Relaxed crystal structures

BeGaB (F-43m), relaxed in r2SCAN:
{"group": "F-43m", "cell": {"a": 4.976}, "sites": [["Ga", "4a", 0, 0, 0], ["Be", "4b", 0.5, 0.5, 0.5], ["B", "4c", 0.25, 0.25, 0.25]]}
